Relaxed crystal structures

HfTa3Ir4Ge4 (P-43m), no spin, relaxed in r2SCAN:
{"group": "P-43m", "cell": {"a": 6.014}, "sites": [["Hf", "1a", 0, 0, 0], ["Ta", "3c", 0, 0.5, 0.5], ["Ge", "1b", 0.5, 0.5, 0.5], ["Ge", "3d", 0.5, 0, 0], ["Ir", "4e", 0.2555, 0.2555, 0.2555]]}

HfTa3Ir4Ge4H (Cm), no spin, relaxed in r2SCAN:
{"group": "Cm", "cell": {"a": 8.61, "b": 8.576, "c": 5.956, "beta": 90.09}, "sites": [["Hf", "2a", 0, 0, 0], ["Ta", "2a", 0.4983, 0, 0], ["Ta", "4b", 0.2488, 0.2548, 0.5018], ["Ir", "2a", 0.2539, 0, 0.2636], ["Ir", "2a", 0.7445, 0, 0.252], ["Ir", "4b", 0.499, 0.2449, 0.7448], ["Ge", "2a", 0.5095, 0, 0.501], ["Ge", "2a", 0.9883, 0, 0.5017], ["Ge", "4b", 0.2495, 0.2498, 0.9987], ["H", "2a", 0.2483, 0, 0.5379]]}

TaIrGe (F-43m), relaxed in BEEF-vdW:
{"group": "F-43m", "cell": {"a": 6.031}, "sites": [["Ta", "4a", 0, 0, 0], ["Ge", "4b", 0.5, 0.5, 0.5], ["Ir", "4c", 0.25, 0.25, 0.25]]}

TaIrGe (Pnma), relaxed in r2SCAN:
{"group": "Pnma", "cell": {"a": 6.443, "b": 3.882, "c": 7.407}, "sites": [["Ta", "4c", 0.0259, 0.25, 0.6781], ["Ir", "4c", 0.1436, 0.25, 0.0641], ["Ge", "4c", 0.7586, 0.25, 0.1225]]}

TaIrGe (P-62m), relaxed in r2SCAN:
{"group": "P-62m", "cell": {"a": 6.48, "c": 3.84}, "sites": [["Ta", "3g", 0.5837, 0, 0.5], ["Ir", "3f", 0.2578, 0, 0], ["Ge", "2c", "1/3", "2/3", 0], ["Ge", "1b", 0, 0, 0.5]]}
